Relaxed structures: Fd-3m Si(110) on P213 OsSi(110)

3 cells of Si(110) on 2 of OsSi(110), with [1-1-2] along [1-10]; the film is strained by +0.9% and +0.9% in the plane and −0.3% along its normal. The learned potential PET-MAD placed the film on the substrate, for up to three pairs of terminations. DFT then relaxed up to 6 Å on each side of the interface, with the rest of the substrate held and the rest of the film rigid, and the same atoms of each slab alone.

The interface (H6Os56Si128), relaxed in r2SCAN+rVV10:
190
Lattice="0 6.7093 0 -9.4883 0 0 0 0 60.48" pbc="T T F"
Si -6.626 3.384 7.179
Si -1.882 3.384 7.179
Os -8.927 2.669 7.74
Os -4.183 2.669 7.74
Si -7.579 0.673 7.806
Si -2.835 0.673 7.806
Os -5.261 0.17 8.514
Os -0.517 0.17 8.514
Os -7.592 5.117 8.554
Os -2.848 5.117 8.554
Si -5.136 4.556 9.138
Si -0.392 4.556 9.138
Os -6.537 2.534 9.417
Os -1.793 2.534 9.417
Si -9.061 1.802 9.956
Si -4.317 1.802 9.956
Si -6.682 6.692 10.421
Si -1.938 6.692 10.421
Si -7.507 3.993 11.035
Si -2.763 3.993 11.035
Os -8.917 5.882 11.019
Os -4.173 5.882 11.019
Os -7.691 1.683 11.877
Os -2.947 1.683 11.877
Os -5.323 3.368 11.864
Os -0.579 3.368 11.864
Si -5.153 1.099 12.687
Si -0.409 1.099 12.687
Os -6.522 5.872 12.687
Os -1.778 5.872 12.687
Si -9.079 5.032 13.265
Si -4.335 5.032 13.265
Si -6.707 3.355 13.786
Si -1.963 3.355 13.786
Si -7.525 0.578 14.364
Si -2.781 0.578 14.364
Os -8.894 2.515 14.364
Os -4.15 2.515 14.364
Os -5.338 0 15.204
Os -0.594 0 15.204
Os -7.71 5.032 15.201
Os -2.966 5.032 15.201
Os -6.522 2.517 16.041
Os -1.778 2.517 16.041
Si -5.153 4.454 16.041
Si -0.409 4.454 16.041
Si -9.079 1.677 16.619
Si -4.335 1.677 16.619
Si -6.707 0 17.14
Si -1.963 0 17.14
Si -7.525 3.933 17.718
Si -2.781 3.933 17.718
Os -8.894 5.869 17.718
Os -4.15 5.869 17.718
Os -7.71 1.677 18.556
Os -2.966 1.677 18.556
Os -5.338 3.355 18.558
Os -0.594 3.355 18.558
Si -5.153 1.099 19.396
Si -0.409 1.099 19.396
Os -6.522 5.872 19.396
Os -1.778 5.872 19.396
Si -9.079 5.032 19.974
Si -4.335 5.032 19.974
Si -6.707 3.355 20.495
Si -1.963 3.355 20.495
Si -7.525 0.578 21.073
Si -2.781 0.578 21.073
Os -8.894 2.515 21.073
Os -4.15 2.515 21.073
Os -5.338 0 21.913
Os -0.594 0 21.913
Os -7.71 5.032 21.91
Os -2.966 5.032 21.91
Os -6.522 2.517 22.75
Os -1.778 2.517 22.75
Si -5.153 4.454 22.75
Si -0.409 4.454 22.75
Si -9.079 1.677 23.328
Si -4.335 1.677 23.328
Si -6.707 0 23.85
Si -1.963 0 23.85
Si -7.525 3.933 24.428
Si -2.781 3.933 24.428
Os -8.894 5.869 24.428
Os -4.15 5.869 24.428
Os -7.7 1.667 25.255
Os -2.961 1.668 25.264
Os -5.327 3.359 25.255
Os -0.591 3.357 25.268
Si -5.174 1.076 26.069
Si -0.416 1.082 26.076
Os -6.54 5.849 26.106
Os -1.781 5.874 26.137
Si -9.074 5.031 26.68
Si -4.318 5.048 26.686
Si -6.698 3.275 27.191
Si -2.004 3.276 27.177
Os -8.899 2.446 27.75
Os -4.212 2.44 27.768
Si -7.527 0.518 27.865
Si -2.83 0.491 27.86
Os -2.938 4.917 28.652
Os -7.759 4.958 28.651
Os -5.382 6.659 28.695
Os -0.667 0.001 28.877
Si -5.207 4.39 29.148
Si -0.441 4.394 29.34
Os -1.753 2.543 29.504
Os -6.488 2.451 29.559
Si -9.06 1.83 30.04
Si -4.238 1.521 30.068
Si -2.173 0.573 30.797
Si -8.56 5.962 30.761
Si -3.02 3.964 30.993
Si -5.804 6.147 31.093
Si -7.413 1.256 31.493
Si -5.393 3.698 31.458
Si -8.992 4.782 32.876
Si -1.885 4.698 33.004
Si -2.472 0.246 33.107
Si -4.833 0.389 33.084
Si -8.024 2.586 33.285
Si -5.698 2.588 33.444
Si -8.122 5.861 34.9
Si -1.739 1.426 35.007
Si -2.501 3.653 35.013
Si -5.725 5.949 34.972
Si -8.894 1.389 35.066
Si -4.822 3.785 35.166
Si -4.91 0.319 36.924
Si -2.543 0.312 36.924
Si -5.706 2.549 36.924
Si -8.073 2.555 36.924
Si -8.869 4.785 36.924
Si -1.747 4.792 36.924
Si -8.869 1.431 38.838
Si -1.747 1.437 38.838
Si -4.91 3.674 38.838
Si -2.543 3.667 38.838
Si -8.073 5.91 38.838
Si -5.706 5.903 38.838
Si -4.91 0.319 40.752
Si -2.543 0.312 40.752
Si -5.706 2.549 40.752
Si -8.073 2.555 40.752
Si -8.869 4.785 40.752
Si -1.747 4.792 40.752
Si -8.869 1.431 42.666
Si -1.747 1.437 42.666
Si -4.91 3.674 42.666
Si -2.543 3.667 42.666
Si -8.073 5.91 42.666
Si -5.706 5.903 42.666
Si -4.91 0.319 44.58
Si -2.543 0.312 44.58
Si -5.706 2.549 44.58
Si -8.073 2.555 44.58
Si -8.869 4.785 44.58
Si -1.747 4.792 44.58
Si -8.869 1.431 46.494
Si -1.747 1.437 46.493
Si -4.91 3.674 46.493
Si -2.543 3.667 46.494
Si -8.073 5.91 46.493
Si -5.706 5.903 46.494
Si -4.911 0.323 48.4
Si -2.545 0.312 48.401
Si -5.708 2.548 48.401
Si -8.074 2.559 48.4
Si -8.871 4.785 48.401
Si -1.748 4.796 48.4
Si -8.871 1.43 50.305
Si -1.745 1.444 50.305
Si -4.908 3.68 50.305
Si -2.546 3.666 50.305
Si -8.071 5.917 50.305
Si -5.709 5.903 50.305
Si -4.901 0.336 52.19
Si -2.552 0.304 52.19
Si -5.715 2.541 52.19
Si -8.064 2.573 52.19
Si -8.878 4.777 52.19
Si -1.738 4.809 52.19
H -2.063 0.997 53.42
H -8.555 1.882 53.421
H -5.226 3.233 53.42
H -2.23 4.118 53.421
H -8.389 5.47 53.42
H -5.393 6.355 53.421

The strained slab of Fd-3m Si(110) alone (H6Si72), relaxed in r2SCAN+rVV10:
78
Lattice="0 6.7093 0 -9.4883 0 0 0 0 35.84" pbc="T T F"
Si -8.861 1.462 6.731
Si -2.536 3.699 6.732
Si -5.699 5.935 6.731
Si -1.599 1.668 7.405
Si -4.762 3.905 7.405
Si -7.924 6.141 7.405
Si -4.992 0.224 8.762
Si -2.646 0.189 8.815
Si -5.809 2.425 8.815
Si -8.155 2.461 8.762
Si -8.972 4.661 8.815
Si -1.83 4.697 8.762
Si -8.929 1.367 10.7
Si -1.807 1.375 10.711
Si -4.97 3.611 10.711
Si -2.604 3.604 10.7
Si -8.133 5.848 10.711
Si -5.766 5.84 10.7
Si -4.976 0.246 12.623
Si -2.609 0.24 12.623
Si -8.138 2.483 12.623
Si -5.772 2.476 12.623
Si -8.935 4.712 12.623
Si -1.813 4.719 12.623
Si -8.935 1.358 14.537
Si -1.813 1.364 14.537
Si -4.976 3.601 14.537
Si -2.609 3.594 14.537
Si -8.138 5.837 14.537
Si -5.772 5.831 14.537
Si -4.976 0.246 16.451
Si -2.609 0.24 16.451
Si -8.138 2.483 16.451
Si -5.772 2.476 16.451
Si -8.935 4.712 16.451
Si -1.813 4.719 16.451
Si -8.935 1.358 18.365
Si -1.813 1.364 18.364
Si -4.976 3.601 18.364
Si -2.609 3.594 18.365
Si -8.138 5.837 18.364
Si -5.772 5.831 18.365
Si -4.976 0.246 20.279
Si -2.609 0.24 20.279
Si -8.138 2.483 20.279
Si -5.772 2.476 20.279
Si -8.935 4.712 20.279
Si -1.813 4.719 20.279
Si -8.935 1.358 22.193
Si -1.813 1.364 22.192
Si -4.976 3.601 22.192
Si -2.609 3.594 22.193
Si -8.138 5.837 22.192
Si -5.772 5.831 22.193
Si -2.611 0.239 24.1
Si -4.977 0.25 24.099
Si -8.139 2.486 24.099
Si -5.773 2.475 24.1
Si -8.936 4.712 24.1
Si -1.814 4.723 24.099
Si -8.937 1.357 26.004
Si -1.811 1.371 26.004
Si -4.973 3.608 26.004
Si -2.611 3.594 26.004
Si -8.136 5.844 26.004
Si -5.774 5.83 26.004
Si -2.618 0.231 27.889
Si -4.966 0.264 27.889
Si -8.129 2.5 27.889
Si -5.781 2.468 27.889
Si -8.943 4.704 27.889
Si -1.804 4.736 27.889
H -2.129 0.924 29.119
H -8.621 1.809 29.12
H -5.291 3.16 29.119
H -2.295 4.046 29.12
H -8.454 5.397 29.119
H -5.458 6.282 29.12
